Relaxed surfaces of Hf2Ta4Sb7Rh5Ir2 (C2)

Miller indices refer to the conventional cell with roughly a = 13.8 Å, b = 6.2 Å, c = 9.8 Å, beta = 98.2°. A slab's termination, or an adsorbate's site, needn't be the most stable one. Unless it was free, the lattice is the bulk crystal's, which may come from another functional.

A (001) slab (8 Hf, 8 Ir, 20 Rh, 28 Sb and 16 Ta atoms), relaxed in r2SCAN:
80
Lattice="6.2283 0 0 0 13.8094 0 0 0 34.3528" pbc="T T F"
Sb 2.843 0.134 7.665
Rh 4.882 4.731 8.408
Rh 1.704 11.67 8.418
Sb 0.175 2.547 8.741
Sb 3.163 9.441 8.695
Hf 3.237 2.749 8.941
Hf 6.2 9.585 8.926
Rh 4.607 0.707 9.786
Rh 1.409 7.591 9.775
Sb 3.081 5.603 10.104
Ta 3.104 12.384 10.228
Sb 6.194 12.444 10.165
Ta 6.197 5.461 10.269
Ir 1.54 3.468 11.022
Ir 4.618 10.359 11.008
Ta 3.036 8.293 11.633
Sb 3.028 1.349 11.693
Ta 6.184 1.398 11.655
Sb 6.109 8.253 11.68
Rh 4.575 6.222 12.33
Rh 1.468 13.128 12.322
Ta 3.068 4.186 13.012
Sb 6.15 4.192 13.022
Sb 3.022 11.088 13.016
Ta 6.168 11.079 13.011
Ir 4.623 2.085 13.666
Ir 1.486 8.989 13.657
Ta 3.12 0.058 14.435
Ta 6.225 6.964 14.432
Sb 3.122 6.915 14.507
Sb 0.019 13.808 14.513
Rh 1.487 4.89 14.91
Rh 4.597 11.791 14.904
Hf 0.049 2.805 15.814
Hf 3.151 9.709 15.81
Sb 3.168 2.993 15.863
Sb 0.046 9.894 15.864
Rh 1.736 0.823 16.379
Rh 4.841 7.729 16.38
Sb 0.05 5.55 17.176
Sb 3.164 12.45 17.177
Rh 4.85 3.367 17.974
Rh 1.727 10.271 17.973
Sb 0.054 1.197 18.49
Hf 3.163 1.385 18.539
Sb 3.16 8.105 18.489
Hf 0.037 8.291 18.543
Rh 1.483 6.209 19.449
Rh 4.601 13.11 19.443
Sb 3.133 4.192 19.84
Sb 0.008 11.085 19.846
Ta 0.006 4.132 19.918
Ta 3.111 11.036 19.92
Ir 1.509 2.106 20.687
Ir 4.6 9.011 20.696
Sb 3.036 -0.001 21.331
Ta 6.182 0.005 21.34
Ta 3.054 6.921 21.341
Sb 6.136 6.912 21.337
Rh 4.582 4.872 22.03
Rh 1.461 11.777 22.023
Ta 3.07 2.793 22.698
Sb 6.142 2.841 22.659
Sb 2.995 9.747 22.673
Ta 6.15 9.707 22.72
Ir 4.655 0.722 23.331
Ir 1.504 7.641 23.345
Ta 6.218 5.615 24.125
Ta 3.083 12.539 24.084
Sb 3.08 5.555 24.188
Sb 6.195 12.397 24.249
Rh 1.493 3.483 24.567
Rh 4.523 10.409 24.578
Hf 0.123 1.442 25.412
Hf 3.086 8.414 25.426
Sb 3.289 1.644 25.612
Sb 0.049 8.559 25.658
Rh 4.818 6.33 25.935
Rh 1.768 13.269 25.945
Sb 5.957 4.057 26.688

A (001) slab (4 Hf, 4 Ir, 10 Rh, 14 Sb and 8 Ta atoms), relaxed in r2SCAN with the first 20 atoms held:
40
Lattice="6.2283 0 0 -3.1141 6.9047 0 0 0 33.5564" pbc="T T F"
Rh -1.64 6.226 12.338
Sb -0.097 4.187 13.019
Ta 3.046 4.174 13.016
Ir 4.6 2.083 13.66
Ta 3.105 0.06 14.431
Sb 0.005 0.002 14.514
Rh 1.475 4.888 14.907
Hf 0.032 2.805 15.811
Sb 3.154 2.991 15.863
Rh 1.721 0.825 16.38
Sb 0.039 5.548 17.176
Rh -1.393 3.366 17.973
Sb 0.04 1.2 18.49
Hf 3.146 1.385 18.541
Rh 1.475 6.207 19.446
Sb 3.119 4.188 19.839
Ta -0.009 4.131 19.922
Ir 1.485 2.107 20.693
Sb 3.017 0.003 21.334
Ta 6.16 0.016 21.337
Sb 2.916 0.103 7.629
Rh -1.403 4.781 8.391
Sb 0.077 2.572 8.746
Hf 3.13 2.694 8.901
Rh 4.588 0.695 9.789
Ta -0.018 5.485 10.229
Sb 3.09 5.552 10.168
Ir 1.5 3.462 11.014
Ta -0.065 1.39 11.658
Sb 3.012 1.358 11.686
Rh -1.661 4.873 22.019
Ta 3.04 2.797 22.721
Sb -0.115 2.857 22.676
Ir 4.632 0.734 23.325
Ta -0.044 5.65 24.083
Sb 3.06 5.511 24.232
Rh 1.438 3.501 24.575
Hf 0.055 1.463 25.373
Sb 3.275 1.661 25.687
Rh -1.398 6.422 25.898

A (421) slab (10 Hf, 10 Ir, 25 Rh, 35 Sb and 20 Ta atoms), relaxed in r2SCAN with the first 20 atoms held:
100
Lattice="13.0992 0 0 -1.428 14.4793 0 0 0 24.0845" pbc="T T F"
Sb 10.159 0.922 11.93
Rh 1.964 1.542 11.917
Ir 3.555 5.623 11.942
Sb 0.073 9.413 11.888
Hf 7.256 2.055 12.017
Rh 9.581 3.408 11.995
Ta 1.391 4.036 11.973
Sb 11.535 5.173 11.995
Sb 5.887 7.134 12.04
Ta 2.897 8.173 11.959
Rh 5.058 9.714 11.956
Sb 7.214 11.249 11.962
Ta 4.366 12.38 11.974
Sb 1.455 13.416 12.042
Ir 6.567 13.821 11.985
Ta 11.621 14.387 12.041
Rh 11.083 7.798 12.092
Hf 10.179 10.288 12.057
Sb 4.267 2.94 12.196
Rh -0.849 11.961 12.168
Sb 5.818 7.063 7.338
Sb 7.414 11.088 7.326
Sb 10.392 0.844 7.425
Sb 11.757 5.1 7.364
Sb 0.126 9.222 7.418
Sb 1.482 13.336 7.488
Sb 4.178 3.075 7.631
Ir 1.945 1.464 7.727
Ta 1.36 4.018 7.711
Hf 8.732 6.128 7.743
Ta 2.859 8.192 7.71
Hf 4.411 12.299 7.727
Ta 11.652 14.275 7.733
Rh 9.604 3.535 7.808
Rh 3.472 5.658 7.752
Rh 10.843 7.76 7.767
Ir 5.008 9.66 7.791
Ta 10.23 10.231 7.796
Rh -0.86 11.807 7.778
Rh 6.744 13.652 7.761
Sb 6.611 0.119 9.686
Rh 7.102 6.682 9.69
Ta 6.486 9.192 9.737
Ta 7.991 13.283 9.744
Rh 11.63 0.355 9.822
Hf 3.593 0.966 9.793
Sb 0.587 1.945 9.83
Ta 10.862 3.026 9.763
Ir -0.023 4.506 9.805
Ta 5.036 5.123 9.77
Sb 2.094 6.103 9.808
Hf 12.319 7.219 9.783
Rh 1.561 8.581 9.806
Sb 3.483 10.347 9.849
Ir 8.71 10.738 9.771
Rh 5.69 2.672 9.89
Sb 7.978 4.104 9.866
Sb 10.978 12.284 9.901
Rh 3.119 12.948 9.868
Sb 9.367 8.074 10.002
Sb 8.063 4.288 14
Sb 6.37 0.054 14.134
Sb 0.741 1.962 14.144
Rh 0.021 4.529 14.15
Ir 1.509 8.647 14.128
Sb 3.589 10.288 14.059
Ir 11.596 0.439 14.168
Rh 5.983 2.664 14.249
Ta 10.914 3.005 14.19
Sb 2.128 6.087 14.164
Ta 12.366 7.179 14.196
Sb 9.464 8.27 14.243
Rh 8.531 10.866 14.187
Rh 3.022 12.769 14.17
Ta 7.951 13.409 14.239
Hf 5.073 5.166 14.31
Ta 6.518 9.234 14.275
Hf 0.687 11.383 14.284
Rh 7.198 6.788 14.375
Sb 10.814 12.249 14.387
Rh 2.197 1.619 16.177
Ta 7.288 2.114 16.24
Ir 9.434 3.506 16.152
Ta 1.484 3.978 16.234
Rh 11.124 7.498 16.211
Ta 2.902 8.205 16.229
Ir 4.921 9.803 16.19
Ta 4.305 12.39 16.226
Rh 6.447 14.013 16.175
Rh 3.488 5.665 16.308
Hf 8.79 6.1 16.314
Hf -1.311 14.464 16.327
Sb 7.101 11.397 16.439
Rh -0.562 11.926 16.363
Sb 10.258 0.913 16.603
Sb 4.515 3.062 16.641
Sb 11.816 4.916 16.595
Sb 0.235 9.166 16.579
Sb 1.672 13.452 16.597
Sb 5.833 7.202 16.682

A (20-1) slab (8 Hf, 8 Ir, 20 Rh, 28 Sb and 16 Ta atoms), relaxed in r2SCAN:
80
Lattice="6.2283 0 0 0 22.3078 0 0 0 26.9802" pbc="T T F"
Sb 3.46 0.016 7.671
Rh 4.566 2.351 8.176
Sb 2.9 4.455 8.202
Rh 1.299 13.641 8.193
Sb 5.811 15.67 8.188
Ta 6.168 4.354 8.568
Ta 2.906 15.505 8.673
Sb 3.163 8.654 8.913
Ir 4.758 6.38 8.985
Ir 1.526 17.553 9.014
Sb 0.024 19.866 9.01
Hf 0.115 8.563 9.177
Hf 3.168 19.741 9.176
Rh 4.87 10.789 9.691
Rh 1.755 21.92 9.739
Sb 3.095 12.785 9.919
Sb 0.046 1.642 9.996
Ta 3.112 1.767 10.07
Ta 6.182 12.97 10.127
Rh 1.468 3.882 10.545
Rh 4.51 15.042 10.604
Ta 3.14 6.034 10.894
Ta 6.195 17.18 10.951
Sb 0.067 6.129 11.125
Rh 1.716 8.148 11.179
Sb 3.116 17.318 11.155
Rh 4.817 19.287 11.229
Hf 3.19 10.279 11.653
Hf 0.052 21.422 11.747
Sb 0.071 10.165 11.82
Sb 3.171 21.318 11.887
Ir 4.628 1.349 12.205
Ir 1.474 12.512 12.187
Sb 3.044 3.446 12.632
Ta 6.182 3.428 12.643
Ta 3.028 14.578 12.671
Sb 6.125 14.621 12.672
Rh 4.614 5.422 12.986
Rh 1.485 16.569 13.053
Sb 3.159 7.719 13.464
Sb 0.045 18.874 13.516
Rh 4.599 10.024 13.927
Rh 1.499 21.171 13.994
Sb 6.158 0.84 14.348
Ta 3.068 0.857 14.338
Sb 3.011 11.973 14.309
Ta 6.142 12.015 14.309
Ir 1.514 2.937 14.775
Ir 4.588 14.081 14.793
Sb 0.057 5.276 15.093
Hf 3.166 5.171 15.233
Sb 3.185 16.428 15.16
Hf 0.076 16.314 15.327
Rh 1.703 7.306 15.751
Sb 0.001 9.275 15.825
Rh 4.83 18.445 15.801
Sb 3.181 20.464 15.855
Ta 3.08 9.413 16.029
Ta 0.026 20.559 16.086
Rh 4.582 0.403 16.435
Rh 1.396 11.551 16.376
Ta 6.227 2.519 16.91
Ta 3.068 13.623 16.853
Sb 3.16 2.644 16.984
Sb 6.21 13.809 17.061
Rh 4.869 4.673 17.241
Rh 1.756 15.804 17.289
Hf 0.053 6.852 17.804
Hf 3.229 18.031 17.803
Sb 3.138 6.728 17.97
Ir 4.64 9.041 17.966
Ir 1.644 20.213 17.995
Sb 0.049 17.94 18.067
Ta 6.021 11.088 18.307
Ta 3.053 22.239 18.412
Rh 1.452 1.934 18.804
Sb 2.697 10.923 18.792
Rh 4.414 12.952 18.787
Sb 6.014 22.138 18.779
Sb 0.346 4.27 19.31

A (30-1) slab (10 Hf, 10 Ir, 25 Rh, 35 Sb and 20 Ta atoms), relaxed in r2SCAN with the first 20 atoms held:
100
Lattice="6.2283 0 0 0 30.6191 0 0 0 24.0791" pbc="T T F"
Rh 1.475 8.577 11.943
Sb 0.04 19.819 11.864
Rh 1.721 30.558 11.9
Ta 3.046 6.557 12.019
Sb 6.132 6.564 12.007
Sb 0.039 10.938 12.04
Ir 1.485 17.441 12.024
Hf 3.146 19.71 12.024
Sb 0.005 23.969 11.993
Rh 1.474 26.248 12.04
Ta 3.105 28.467 12.005
Hf 3.146 2.166 12.056
Ir 1.485 4.436 12.055
Rh 1.475 13.3 12.136
Ta 3.046 15.32 12.061
Sb 6.132 15.312 12.072
Ta 3.105 24.029 12.074
Sb 0.005 28.527 12.086
Sb 0.04 2.058 12.215
Rh 1.721 21.938 12.179
Sb 6.227 10.991 7.392
Sb 6.071 19.662 7.441
Sb 5.936 28.328 7.397
Sb 5.981 6.72 7.465
Sb 6.043 15.32 7.476
Sb 6.136 23.961 7.582
Hf 3.178 10.961 7.687
Rh 1.454 30.375 7.712
Sb 0.355 2.228 7.8
Rh 1.669 13.242 7.806
Ta 3.079 15.319 7.826
Rh 1.541 17.472 7.826
Ta 3.042 19.699 7.767
Hf 3.024 23.945 7.755
Ta 2.962 28.349 7.817
Rh 1.411 4.648 7.872
Ta 3.017 6.684 7.863
Ir 1.618 8.764 7.875
Rh 1.631 21.704 7.929
Ir 1.472 26.247 7.876
Sb 3.179 0.168 9.677
Rh 4.798 10.923 9.721
Sb 3.132 4.283 9.798
Ta 6.226 8.789 9.807
Hf 0.033 13.135 9.809
Ta 6.174 17.497 9.796
Rh 4.579 19.533 9.765
Ir 4.541 28.373 9.85
Hf 0.039 30.557 9.787
Rh 4.873 2.277 9.947
Ta 6.214 4.431 9.855
Rh 4.555 6.592 9.88
Ir 4.547 15.35 9.888
Sb 3.048 17.513 9.877
Sb 3.233 21.867 9.921
Rh 4.56 24.191 9.93
Sb 3.031 26.199 9.927
Ta 6.135 26.261 9.85
Sb 3.166 8.916 10.012
Sb 3.134 12.986 10.019
Sb 3.134 8.89 14.06
Sb 3.166 12.961 14.067
Rh 4.873 19.6 14.133
Rh 4.56 28.305 14.149
Sb 3.233 0.01 14.158
Sb 3.048 4.364 14.202
Ir 4.547 6.527 14.192
Rh 4.555 15.285 14.199
Ta 6.214 17.445 14.224
Ir 4.541 24.123 14.229
Ta 6.135 26.235 14.229
Sb 3.031 26.297 14.152
Rh 4.579 2.343 14.314
Ta 6.174 4.38 14.283
Hf 0.033 8.742 14.27
Ta 6.226 13.087 14.272
Sb 3.132 17.594 14.281
Hf 0.039 21.939 14.292
Rh 4.798 10.954 14.359
Sb 3.179 21.709 14.402
Rh 1.631 0.173 16.151
Ir 1.618 13.112 16.205
Ta 3.017 15.192 16.216
Rh 1.411 17.228 16.207
Ir 1.472 26.248 16.203
Ta 3.042 2.178 16.312
Rh 1.541 4.404 16.253
Ta 3.079 6.558 16.253
Rh 1.669 8.635 16.273
Sb 0.355 19.649 16.279
Ta 2.962 24.146 16.262
Hf 3.024 28.551 16.324
Hf 3.178 10.916 16.393
Rh 1.454 22.121 16.367
Sb 6.136 28.535 16.497
Sb 6.071 2.215 16.638
Sb 6.043 6.557 16.603
Sb 5.981 15.156 16.614
Sb 6.227 10.886 16.687
Sb 5.936 24.168 16.682
